Relaxed structures from a DFT study of MoO(CH3)Cl3 adsorbed on Mo(321)

They can include metastable forms and reference structures, such as a clean host or a free molecule. Learned potentials proposed many of the starting structures, and made any amorphous part.

A slab (CCl3H3Mo67O), relaxed in rev-vdW-DF2 with the first 30 atoms held:
75
Lattice="9.9571 0 0 -1.9914 11.1768 0 0 0 25" pbc="T T F"
Mo 0 0 6
Mo 7.966 1.863 6
Mo 5.974 3.726 6
Mo 3.983 5.588 6
Mo 1.991 7.451 6
Mo 0 9.314 6
Mo 2.987 0.532 6.841
Mo 0.996 2.395 6.841
Mo 8.961 4.258 6.841
Mo 6.97 6.121 6.841
Mo 4.978 7.983 6.841
Mo 2.987 9.846 6.841
Mo 5.974 1.065 7.683
Mo 3.983 2.927 7.683
Mo 1.991 4.79 7.683
Mo 0 6.653 7.683
Mo 7.966 8.516 7.683
Mo 5.974 10.379 7.683
Mo 8.961 1.597 8.525
Mo 6.97 3.46 8.525
Mo 4.978 5.322 8.525
Mo 2.987 7.185 8.525
Mo 0.996 9.048 8.525
Mo -0.996 10.911 8.525
Mo 3.983 0.266 9.366
Mo 1.991 2.129 9.366
Mo 0 3.992 9.366
Mo 7.966 5.854 9.366
Mo 5.974 7.717 9.366
Mo 3.983 9.58 9.366
Mo 6.983 0.8 10.199
Mo 4.992 2.667 10.231
Mo 3.005 4.517 10.216
Mo 1.024 6.38 10.225
Mo -0.972 8.243 10.206
Mo 6.99 10.112 10.206
Mo 0.034 1.321 11.065
Mo 8.008 3.18 11.088
Mo 6.012 5.033 11.077
Mo 4.028 6.893 11.078
Mo 2.045 8.761 11.053
Mo 0.039 10.621 11.06
Mo 2.981 1.858 11.856
Mo 1.045 3.707 11.895
Mo -0.955 5.562 11.899
Mo 7.015 7.401 11.918
Mo 5.022 9.328 11.87
Mo 3.013 11.157 11.908
Mo 5.989 2.338 12.746
Mo 7.977 9.826 12.738
Mo 7.988 0.523 12.76
Mo 3.977 4.223 12.815
Mo 1.987 6.104 12.752
Mo 0.027 7.992 12.764
Mo 0.941 10.352 13.45
Mo 1.001 1.095 13.478
Mo 8.966 2.886 13.529
Mo 4.941 6.844 13.527
Mo 2.978 8.556 13.493
Mo 6.908 4.718 13.607
Mo -0.033 5.338 14.184
Mo 7.998 7.213 14.205
Mo 5.979 9.069 14.242
Mo 4.019 1.564 14.297
Mo 2.081 3.408 14.339
Mo 4.022 10.82 14.282
O 5.099 5.153 14.602
Mo 5.166 3.43 15.537
Cl 7.733 3.346 15.7
Cl 5.263 0.799 16.336
Cl 2.891 4.25 16.423
C 5.509 3.566 17.689
H 5.548 4.647 17.91
H 6.448 3.098 18.015
H 4.67 3.124 18.246

A slab (CCl3H3Mo67O), relaxed in rev-vdW-DF2 with the first 30 atoms held:
75
Lattice="9.9571 0 0 -1.9914 11.1768 0 0 0 25" pbc="T T F"
Mo 0 0 6
Mo 7.966 1.863 6
Mo 5.974 3.726 6
Mo 3.983 5.588 6
Mo 1.991 7.451 6
Mo 0 9.314 6
Mo 2.987 0.532 6.841
Mo 0.996 2.395 6.841
Mo 8.961 4.258 6.841
Mo 6.97 6.121 6.841
Mo 4.978 7.983 6.841
Mo 2.987 9.846 6.841
Mo 5.974 1.065 7.683
Mo 3.983 2.927 7.683
Mo 1.991 4.79 7.683
Mo 0 6.653 7.683
Mo 7.966 8.516 7.683
Mo 5.974 10.379 7.683
Mo 8.961 1.597 8.525
Mo 6.97 3.46 8.525
Mo 4.978 5.322 8.525
Mo 2.987 7.185 8.525
Mo 0.996 9.048 8.525
Mo -0.996 10.911 8.525
Mo 3.983 0.266 9.366
Mo 1.991 2.129 9.366
Mo 0 3.992 9.366
Mo 7.966 5.854 9.366
Mo 5.974 7.717 9.366
Mo 3.983 9.58 9.366
Mo 6.994 0.79 10.197
Mo 4.986 2.666 10.21
Mo 3.014 4.517 10.211
Mo 1.021 6.378 10.223
Mo -0.965 8.239 10.213
Mo 6.999 10.115 10.206
Mo 0.035 1.335 11.092
Mo 8.013 3.183 11.07
Mo 6.004 5.024 11.08
Mo 4.015 6.882 11.062
Mo 2.042 8.752 11.059
Mo 0.044 10.624 11.068
Mo 2.993 1.866 11.876
Mo 1.033 3.724 11.917
Mo -0.951 5.557 11.91
Mo 7.015 7.437 11.889
Mo 5.028 9.295 11.882
Mo 3.008 11.138 11.888
Mo 8.011 0.513 12.75
Mo 6.022 2.309 12.677
Mo 2.021 6.103 12.775
Mo 0.034 7.989 12.766
Mo 8.003 9.839 12.756
Mo 4.033 4.215 12.874
Mo 1.017 1.095 13.484
Mo 6.968 4.79 13.523
Mo 4.962 6.774 13.493
Mo 2.987 8.537 13.495
Mo 0.989 10.373 13.466
Mo 8.875 2.906 13.697
Mo 4.055 1.63 14.248
Mo 0.016 5.307 14.23
Mo 7.954 7.222 14.186
Mo 5.961 9.111 14.237
Mo 1.872 3.49 14.291
Mo 4.014 10.857 14.255
O 3.845 3.589 14.984
Mo 5.882 3.289 15.385
Cl 5.968 5.783 15.653
Cl 8.27 2.939 16.093
Cl 5.386 0.871 16.284
C 5.669 3.554 17.575
H 4.591 3.735 17.727
H 6.24 4.415 17.947
H 5.967 2.66 18.137

A slab (CCl3H3Mo67O), relaxed in rev-vdW-DF2 with the first 30 atoms held:
75
Lattice="9.9571 0 0 -1.9914 11.1768 0 0 0 25" pbc="T T F"
Mo 0 0 6
Mo 7.966 1.863 6
Mo 5.974 3.726 6
Mo 3.983 5.588 6
Mo 1.991 7.451 6
Mo 0 9.314 6
Mo 2.987 0.532 6.841
Mo 0.996 2.395 6.841
Mo 8.961 4.258 6.841
Mo 6.97 6.121 6.841
Mo 4.978 7.983 6.841
Mo 2.987 9.846 6.841
Mo 5.974 1.065 7.683
Mo 3.983 2.927 7.683
Mo 1.991 4.79 7.683
Mo 0 6.653 7.683
Mo 7.966 8.516 7.683
Mo 5.974 10.379 7.683
Mo 8.961 1.597 8.525
Mo 6.97 3.46 8.525
Mo 4.978 5.322 8.525
Mo 2.987 7.185 8.525
Mo 0.996 9.048 8.525
Mo -0.996 10.911 8.525
Mo 3.983 0.266 9.366
Mo 1.991 2.129 9.366
Mo 0 3.992 9.366
Mo 7.966 5.854 9.366
Mo 5.974 7.717 9.366
Mo 3.983 9.58 9.366
Mo 6.988 0.8 10.21
Mo 5.001 2.664 10.21
Mo 3.002 4.527 10.211
Mo 1.015 6.373 10.212
Mo -0.978 8.246 10.212
Mo 6.987 10.113 10.203
Mo 0.033 1.305 11.051
Mo 8.015 3.169 11.061
Mo 6.018 5.041 11.065
Mo 4.018 6.906 11.073
Mo 2.035 8.774 11.095
Mo 0.035 10.609 11.069
Mo 5.027 0.006 11.889
Mo 3.022 1.826 11.903
Mo 1.032 3.699 11.907
Mo -0.981 5.567 11.925
Mo 6.994 7.456 11.882
Mo 4.992 9.306 11.864
Mo 7.998 0.509 12.745
Mo 4.013 4.198 12.734
Mo 0.023 7.943 12.725
Mo 6.007 2.407 12.77
Mo 2.018 6.074 12.782
Mo 7.941 9.801 12.771
Mo 0.958 1.119 13.524
Mo 8.961 2.913 13.491
Mo 6.943 4.809 13.464
Mo 4.983 6.648 13.476
Mo 2.996 8.63 13.579
Mo 0.978 10.341 13.565
Mo 3.962 1.599 14.205
Mo 1.956 3.457 14.241
Mo 4.014 10.916 14.203
Mo 0.003 5.307 14.296
Mo 6.016 9.113 14.318
Mo 7.841 7.147 14.354
Cl 3.106 6.743 15.157
Mo -0.297 8.832 15.251
O -0.448 6.784 15.521
Cl 1.977 0.139 15.747
Cl 7.227 8.577 16.421
C 0.951 8.68 17.02
H 1.759 9.426 17.048
H 1.365 7.672 17.147
H 0.25 8.88 17.852
